Relaxed structures from a DFT study of a free-standing (101) film of 8 cation layers cut from polar orthorhombic (Pca21) ZrO2; polar axis c, with 1 × (O replaced by N on the positive face and H⁺ added on the negative face) per 37 Å² cell

They can include metastable forms, forms that only their symmetry keeps from distorting, and reference structures, such as a clean host or a free molecule. Many lattices were held, and may come from another functional. Learned potentials proposed many of the starting structures, and made any amorphous part.

A film (1 H, 1 N, 31 O and 16 Zr atoms), relaxed in r2SCAN+rVV10:
49
Lattice="5.0622 0 0 0 7.3253 0 0 0 28" pbc="T T F"
O 4.584 2.932 7.004
O 2.385 5.694 7.084
O 2.095 2.094 7.157
Zr 1.394 0.172 7.454
Zr 1.047 4.045 7.513
O 5.04 5.916 7.604
Zr 3.627 2.185 8.64
N 2.647 0.194 9
O 0.218 0.997 8.965
O 2.442 3.937 9.024
Zr 3.613 5.689 8.992
O 4.997 3.885 9.409
Zr 1.328 0.319 10.686
O 4.731 6.426 10.743
O 2.752 2.116 10.753
Zr 1.379 3.72 10.944
O 2.324 5.616 10.896
O 0.331 2.015 11.607
Zr 3.712 5.757 12.488
O 2.335 0.213 12.573
O 0.325 4.594 12.61
Zr 3.692 1.852 12.714
O 2.721 3.737 12.724
O 4.724 0.087 13.427
Zr 1.347 3.85 14.356
O 2.714 5.652 14.396
O 2.329 1.834 14.529
O 4.708 2.725 14.451
Zr 1.343 7.283 14.564
O 0.344 5.514 15.3
Zr 3.708 1.971 16.149
O 2.357 3.749 16.212
O 0.339 0.827 16.283
Zr 3.69 5.37 16.371
O 2.729 7.269 16.37
O 4.715 3.61 17.148
Zr 1.36 0.03 17.998
O 2.659 1.866 18.049
O 4.68 6.27 18.121
O 2.319 5.365 18.179
Zr 1.278 3.542 18.376
O 0.301 1.668 18.994
Zr 3.731 5.465 19.778
Zr 3.61 1.614 19.871
O 0.317 4.421 19.907
O 2.355 7.319 19.863
O 2.869 3.477 20.115
O 4.553 7.149 20.938
H 0.458 7.135 20.996

A film (1 H, 1 N, 31 O and 16 Zr atoms), relaxed in r2SCAN+rVV10:
49
Lattice="5.0622 0 0 0 7.3253 0 0 0 28.7" pbc="T T F"
O 2.093 5.833 7.015
O 2.144 2.147 7.713
Zr 1.28 4.157 7.82
O 4.545 3.379 7.866
Zr 1.463 0.186 8.034
O 0.233 5.916 8.668
Zr 3.644 2.267 9.35
N 2.727 0.131 9.538
O 0.284 1.172 9.597
O 2.287 4.081 9.574
Zr 3.766 5.644 9.902
O 4.689 3.865 10.568
Zr 1.382 0.349 11.292
O 2.716 2.105 11.338
O 4.718 6.557 11.518
Zr 1.332 3.732 11.623
O 2.329 5.626 11.599
O 0.377 1.968 12.356
O 2.329 0.217 13.227
Zr 3.699 5.743 13.23
O 0.346 4.633 13.324
Zr 3.704 1.838 13.388
O 2.718 3.707 13.395
O 4.671 0.085 14.198
Zr 1.345 3.827 15.043
O 4.693 2.726 15.13
O 2.7 5.632 15.084
O 2.321 1.82 15.212
Zr 1.332 7.279 15.249
O 0.345 5.499 16.003
Zr 3.704 1.953 16.83
O 2.357 3.732 16.898
O 0.346 0.826 16.975
Zr 3.692 5.355 17.065
O 2.728 7.253 17.051
O 4.713 3.591 17.837
Zr 1.362 0.015 18.684
O 2.664 1.848 18.733
O 4.677 6.261 18.807
O 2.319 5.349 18.866
Zr 1.279 3.523 19.059
O 0.307 1.653 19.687
Zr 3.731 5.45 20.465
O 2.357 7.303 20.549
Zr 3.612 1.598 20.556
O 0.318 4.409 20.588
O 2.871 3.46 20.801
O 4.552 7.132 21.627
H 0.458 7.119 21.685

A film (1 H, 1 N, 31 O and 16 Zr atoms), relaxed in r2SCAN+rVV10:
49
Lattice="5.0622 0 0 0 7.3253 0 0 0 28" pbc="T T F"
O 4.736 2.734 6.98
O 2.196 2.042 7.209
O 2.405 5.786 7.234
Zr 1.378 0.206 7.475
O 5.009 5.944 7.505
Zr 1.018 4.07 7.57
Zr 3.723 2.229 8.652
O 0.252 0.91 9.01
O 2.486 3.924 9.012
Zr 3.688 5.643 9.033
O 2.669 0.219 9.064
N 5.003 3.927 9.37
Zr 1.333 0.315 10.766
O 2.742 2.079 10.769
O 4.697 6.49 10.801
Zr 1.37 3.72 10.909
O 2.317 5.635 10.876
O 0.34 2.001 11.639
Zr 3.708 5.739 12.518
O 2.328 0.197 12.613
O 0.341 4.613 12.615
Zr 3.687 1.85 12.731
O 2.74 3.743 12.734
O 4.714 0.086 13.462
Zr 1.349 3.849 14.36
O 2.711 5.648 14.421
O 2.325 1.836 14.541
O 4.706 2.731 14.467
Zr 1.333 7.28 14.596
O 0.339 5.508 15.318
Zr 3.703 1.974 16.164
O 2.35 3.746 16.228
O 0.336 0.831 16.307
Zr 3.685 5.367 16.392
O 2.725 7.269 16.391
O 4.708 3.609 17.171
Zr 1.358 0.031 18.022
O 2.659 1.866 18.068
O 4.678 6.271 18.14
O 2.317 5.364 18.199
Zr 1.275 3.541 18.393
O 0.301 1.669 19.019
Zr 3.73 5.464 19.797
Zr 3.608 1.615 19.891
O 0.316 4.422 19.925
O 2.354 7.318 19.883
O 2.868 3.477 20.136
H 0.454 7.134 21.02
O 4.549 7.148 20.96

A film (1 H, 1 N, 31 O and 16 Zr atoms), relaxed in r2SCAN+rVV10:
49
Lattice="5.0622 0 0 0 7.3253 0 0 0 28" pbc="T T F"
O 4.688 2.873 7.001
O 2.48 5.758 7.116
O 2.196 2.02 7.166
Zr 1.395 0.124 7.412
Zr 1.057 4.137 7.51
N 0.004 5.934 7.566
Zr 3.68 2.201 8.595
O 2.671 0.184 9.034
O 0.289 1.028 9
O 2.47 3.934 9.011
Zr 3.705 5.673 8.979
O 4.993 3.902 9.421
Zr 1.304 0.308 10.71
O 2.755 2.074 10.739
O 4.673 6.487 10.777
Zr 1.4 3.698 10.927
O 2.27 5.626 10.901
O 0.34 2.003 11.631
Zr 3.68 5.745 12.493
O 2.306 0.208 12.588
O 0.299 4.585 12.591
Zr 3.678 1.838 12.711
O 2.703 3.725 12.708
O 4.691 0.08 13.443
Zr 1.316 3.841 14.343
O 2.683 5.637 14.394
O 2.302 1.831 14.525
O 4.677 2.723 14.451
Zr 1.316 7.276 14.569
O 0.313 5.502 15.295
Zr 3.677 1.964 16.147
O 2.322 3.74 16.209
O 0.312 0.823 16.285
Zr 3.66 5.359 16.37
O 2.7 7.26 16.367
O 4.681 3.602 17.15
Zr 1.331 0.021 17.999
O 2.632 1.857 18.047
O 4.65 6.263 18.117
O 2.29 5.357 18.177
Zr 1.25 3.532 18.369
O 0.274 1.66 18.995
Zr 3.703 5.456 19.775
Zr 3.582 1.606 19.87
O 0.289 4.414 19.9
O 2.327 7.31 19.861
O 2.841 3.468 20.115
O 4.523 7.139 20.939
H 0.428 7.125 20.999

A film (1 H, 1 N, 31 O and 16 Zr atoms), relaxed in r2SCAN+rVV10:
49
Lattice="5.0622 0 0 0 7.3253 0 0 0 28" pbc="T T F"
N 2.298 2.108 6.997
O 2.509 5.732 7.014
Zr 1.413 3.969 7.179
Zr 1.546 0.23 7.447
O 4.564 3.655 7.542
O 0.062 6.228 7.736
Zr 3.679 2.261 8.813
O 2.757 0.161 9.023
O 0.396 1.27 8.992
O 2.193 3.94 8.995
Zr 3.755 5.532 8.966
O 4.594 3.97 10.055
Zr 1.332 0.312 10.721
O 2.744 2.06 10.735
O 4.681 6.579 10.734
O 2.294 5.639 10.836
Zr 1.33 3.731 10.986
O 0.394 1.976 11.73
Zr 3.705 5.724 12.447
O 2.336 0.173 12.573
Zr 3.7 1.818 12.735
O 2.73 3.715 12.701
O 0.382 4.684 12.675
O 4.705 0.055 13.465
Zr 1.367 3.829 14.37
O 2.748 5.615 14.385
O 2.337 1.806 14.523
O 4.702 2.732 14.452
Zr 1.348 7.242 14.566
O 0.392 5.496 15.356
Zr 3.72 1.944 16.151
O 2.372 3.718 16.216
O 0.359 0.816 16.282
Zr 3.706 5.345 16.372
O 2.744 7.241 16.364
O 4.724 3.581 17.156
Zr 1.373 0.001 17.995
O 2.674 1.834 18.048
O 4.687 6.255 18.124
O 2.333 5.337 18.176
Zr 1.291 3.512 18.376
O 0.317 1.64 19
Zr 3.742 5.438 19.777
Zr 3.624 1.581 19.871
O 0.333 4.401 19.902
O 2.367 7.287 19.86
O 2.885 3.446 20.116
O 4.56 7.119 20.945
H 0.466 7.104 21.003

A film (1 H, 1 N, 31 O and 16 Zr atoms), relaxed in r2SCAN+rVV10:
49
Lattice="5.0622 0 0 0 7.3253 0 0 0 28" pbc="T T F"
O 4.607 3.046 7.017
N 2.165 2.054 7.135
O 2.473 5.721 7.161
Zr 1.429 0.18 7.428
Zr 1.201 3.962 7.446
O 0.018 5.925 7.53
Zr 3.666 2.201 8.586
Zr 3.731 5.642 8.937
O 2.686 0.161 9.039
O 0.253 0.94 8.959
O 2.523 3.936 9.046
O 5.059 3.926 9.41
Zr 1.317 0.3 10.706
O 2.745 2.06 10.732
O 4.709 6.448 10.747
Zr 1.407 3.706 10.92
O 2.309 5.63 10.876
O 0.336 1.996 11.598
Zr 3.701 5.74 12.475
O 2.322 0.198 12.577
O 0.326 4.587 12.589
Zr 3.688 1.834 12.696
O 2.729 3.726 12.7
O 4.714 0.076 13.417
Zr 1.338 3.839 14.335
O 4.699 2.717 14.436
O 2.705 5.637 14.384
O 2.32 1.828 14.512
Zr 1.333 7.271 14.557
O 0.334 5.502 15.286
Zr 3.697 1.964 16.134
O 2.344 3.739 16.198
O 0.329 0.82 16.271
Zr 3.679 5.36 16.358
O 2.718 7.26 16.356
O 4.702 3.601 17.136
Zr 1.349 0.022 17.986
O 2.65 1.857 18.035
O 4.669 6.263 18.106
O 2.309 5.357 18.165
Zr 1.268 3.533 18.36
O 0.292 1.661 18.983
Zr 3.721 5.457 19.764
O 2.345 7.311 19.85
Zr 3.6 1.607 19.858
O 0.307 4.414 19.89
O 2.858 3.469 20.102
O 4.542 7.141 20.925
H 0.448 7.129 20.983
